Relaxed surfaces of Cu15Zn4In (P4/mmm)

Miller indices refer to the conventional cell with roughly a = 3.7 Å, c = 18.8 Å. A slab's termination, or an adsorbate's site, needn't be the most stable one. Unless it was free, the lattice is the bulk crystal's, which may come from another functional.

A (001) slab with CO added as an adsorbate (CCu60In4OZn16), relaxed in RPBE with the first 40 atoms held:
82
Lattice="7.5261 0 0 0 7.5261 0 0 0 31.108" pbc="T T F"
In 1.882 1.882 5.645
In 5.645 1.882 5.645
In 1.882 5.645 5.645
In 5.645 5.645 5.645
Cu 0 0 6.232
Cu 3.763 0 6.232
Cu 0 3.763 6.232
Cu 3.763 3.763 6.232
Cu 1.882 0 7.999
Cu 5.645 0 7.999
Cu 0 1.882 7.999
Cu 3.763 1.882 7.999
Cu 1.882 3.763 7.999
Cu 5.645 3.763 7.999
Cu 0 5.645 7.999
Cu 3.763 5.645 7.999
Cu 0 0 9.827
Cu 3.763 0 9.827
Zn 1.882 1.882 9.818
Zn 5.645 1.882 9.818
Cu 0 3.763 9.827
Cu 3.763 3.763 9.827
Zn 1.882 5.645 9.818
Zn 5.645 5.645 9.818
Cu 1.882 0 11.664
Cu 5.645 0 11.664
Cu 0 1.882 11.664
Cu 3.763 1.882 11.664
Cu 1.882 3.763 11.664
Cu 5.645 3.763 11.664
Cu 0 5.645 11.664
Cu 3.763 5.645 11.664
Cu 0 0 13.501
Cu 3.763 0 13.501
Zn 1.882 1.882 13.499
Zn 5.645 1.882 13.499
Cu 0 3.763 13.501
Cu 3.763 3.763 13.501
Zn 1.882 5.645 13.499
Zn 5.645 5.645 13.499
Cu 1.881 0 15.334
Cu 5.645 0 15.323
Cu -0.001 1.88 15.326
Cu 3.763 1.881 15.326
Cu 1.881 3.763 15.321
Cu 5.644 3.763 15.323
Cu -0.001 5.646 15.326
Cu 3.763 5.646 15.326
Cu 3.769 0 17.159
Cu 7.519 0 17.16
Zn 1.881 1.891 17.167
Zn 5.644 1.881 17.168
Cu 3.764 3.764 17.158
Cu 7.524 3.764 17.158
Zn 1.881 5.636 17.166
Zn 5.644 5.646 17.168
Cu 1.881 0.001 18.987
Cu 5.643 0 19.022
Cu 0.007 1.878 19
Cu 3.754 1.878 19
Cu 1.881 3.764 19.022
Cu 5.644 3.764 19.002
Cu 0.007 5.649 19
Cu 3.754 5.65 19.001
Zn 5.644 1.877 20.834
Cu 0.007 3.764 20.821
Cu 3.755 3.764 20.822
Zn 5.644 5.65 20.834
Cu 0.03 0.001 20.86
Cu 3.729 0.001 20.863
Zn 1.881 1.85 20.881
Zn 1.881 5.678 20.882
Cu 5.643 0.001 22.591
Cu 3.794 1.909 22.605
Cu 7.494 1.909 22.604
Cu 1.88 3.764 22.589
Cu 5.644 3.764 22.593
Cu 3.793 5.618 22.605
Cu 7.494 5.619 22.604
Cu 1.883 0 22.79
C 1.844 0.012 24.653
O 1.814 0.02 25.806

A (001) slab with CO added as an adsorbate (CCu60In4OZn16), relaxed in RPBE with the first 40 atoms held:
82
Lattice="7.5261 0 0 0 7.5261 0 0 0 31.108" pbc="T T F"
In 1.882 1.882 5.645
In 5.645 1.882 5.645
In 1.882 5.645 5.645
In 5.645 5.645 5.645
Cu 0 0 6.232
Cu 3.763 0 6.232
Cu 0 3.763 6.232
Cu 3.763 3.763 6.232
Cu 1.882 0 7.999
Cu 5.645 0 7.999
Cu 0 1.882 7.999
Cu 3.763 1.882 7.999
Cu 1.882 3.763 7.999
Cu 5.645 3.763 7.999
Cu 0 5.645 7.999
Cu 3.763 5.645 7.999
Cu 0 0 9.827
Cu 3.763 0 9.827
Zn 1.882 1.882 9.818
Zn 5.645 1.882 9.818
Cu 0 3.763 9.827
Cu 3.763 3.763 9.827
Zn 1.882 5.645 9.818
Zn 5.645 5.645 9.818
Cu 1.882 0 11.664
Cu 5.645 0 11.664
Cu 0 1.882 11.664
Cu 3.763 1.882 11.664
Cu 1.882 3.763 11.664
Cu 5.645 3.763 11.664
Cu 0 5.645 11.664
Cu 3.763 5.645 11.664
Cu 0 0 13.501
Cu 3.763 0 13.501
Zn 1.882 1.882 13.499
Zn 5.645 1.882 13.499
Cu 0 3.763 13.501
Cu 3.763 3.763 13.501
Zn 1.882 5.645 13.499
Zn 5.645 5.645 13.499
Cu 1.879 0.001 15.331
Cu 0.002 1.878 15.329
Cu 3.76 1.881 15.326
Cu 1.882 3.76 15.326
Cu 5.646 3.764 15.323
Cu 3.764 5.646 15.324
Cu 0 5.651 15.326
Cu 5.651 7.525 15.326
Zn 1.886 1.886 17.175
Zn 5.642 1.882 17.16
Cu 3.767 3.766 17.166
Cu 7.525 3.766 17.15
Zn 1.883 5.639 17.162
Zn 5.643 5.642 17.173
Cu 3.768 7.524 17.153
Cu 7.523 7.522 17.178
Cu 3.778 1.883 19.005
Cu 7.52 1.89 18.986
Cu 1.885 3.777 19.009
Cu 5.65 3.757 19.017
Cu 3.759 5.647 19.017
Cu 7.525 5.621 19.008
Cu 1.89 7.518 18.988
Cu 5.623 7.523 19.012
Zn 1.884 1.881 20.82
Cu 3.765 3.762 20.84
Cu -0.001 7.523 20.786
Cu 3.717 0.013 20.866
Zn 5.678 1.873 20.869
Cu 0.015 3.718 20.864
Zn 5.639 5.637 20.854
Zn 1.876 5.677 20.873
Cu 3.791 1.895 22.602
Cu 1.895 3.786 22.601
Cu 5.65 3.758 22.619
Cu 3.759 5.647 22.623
Cu 7.513 5.622 22.596
Cu 5.624 7.513 22.594
Cu 1.875 0.009 22.74
Cu 0.023 1.862 22.729
C 0.951 0.893 24.253
O 0.899 0.911 25.422

A (001) slab with CO added as an adsorbate (CCu60In4OZn16), relaxed in RPBE with the first 40 atoms held:
82
Lattice="7.5261 0 0 0 7.5261 0 0 0 31.108" pbc="T T F"
In 1.882 1.882 5.645
In 5.645 1.882 5.645
In 1.882 5.645 5.645
In 5.645 5.645 5.645
Cu 0 0 6.232
Cu 3.763 0 6.232
Cu 0 3.763 6.232
Cu 3.763 3.763 6.232
Cu 1.882 0 7.999
Cu 5.645 0 7.999
Cu 0 1.882 7.999
Cu 3.763 1.882 7.999
Cu 1.882 3.763 7.999
Cu 5.645 3.763 7.999
Cu 0 5.645 7.999
Cu 3.763 5.645 7.999
Cu 0 0 9.827
Cu 3.763 0 9.827
Zn 1.882 1.882 9.818
Zn 5.645 1.882 9.818
Cu 0 3.763 9.827
Cu 3.763 3.763 9.827
Zn 1.882 5.645 9.818
Zn 5.645 5.645 9.818
Cu 1.882 0 11.664
Cu 5.645 0 11.664
Cu 0 1.882 11.664
Cu 3.763 1.882 11.664
Cu 1.882 3.763 11.664
Cu 5.645 3.763 11.664
Cu 0 5.645 11.664
Cu 3.763 5.645 11.664
Cu 0 0 13.501
Cu 3.763 0 13.501
Zn 1.882 1.882 13.499
Zn 5.645 1.882 13.499
Cu 0 3.763 13.501
Cu 3.763 3.763 13.501
Zn 1.882 5.645 13.499
Zn 5.645 5.645 13.499
Cu 1.874 0 15.328
Cu 5.652 0 15.328
Cu 0 1.874 15.328
Cu 3.763 1.882 15.326
Cu 1.882 3.763 15.326
Cu 5.644 3.763 15.326
Cu 3.763 5.644 15.326
Cu 0 5.652 15.328
Cu 3.763 0 17.14
Cu 0 3.763 17.14
Cu 0 0 17.184
Zn 1.886 1.887 17.17
Zn 5.639 1.887 17.17
Cu 3.763 3.763 17.172
Zn 1.886 5.64 17.17
Zn 5.639 5.64 17.17
Cu 1.923 0 18.99
Cu 5.602 0 18.99
Cu -0.001 1.924 18.99
Cu 3.762 1.88 19.022
Cu 1.88 3.763 19.022
Cu 5.645 3.763 19.021
Cu -0.001 5.602 18.99
Cu 3.762 5.646 19.022
Cu -0.001 0 20.644
Cu 3.762 3.763 20.83
Cu 3.762 0 20.894
Zn 1.871 1.872 20.871
Zn 5.653 1.872 20.871
Cu -0.001 3.763 20.894
Zn 1.871 5.654 20.871
Zn 5.653 5.654 20.871
Cu 3.762 1.885 22.616
Cu 1.884 3.763 22.616
Cu 5.641 3.763 22.616
Cu 3.762 5.641 22.616
Cu 1.845 0 22.682
Cu 5.68 0 22.681
Cu -0.001 1.845 22.681
Cu -0.001 5.681 22.681
C 7.522 0 23.827
O 7.523 0 25.028
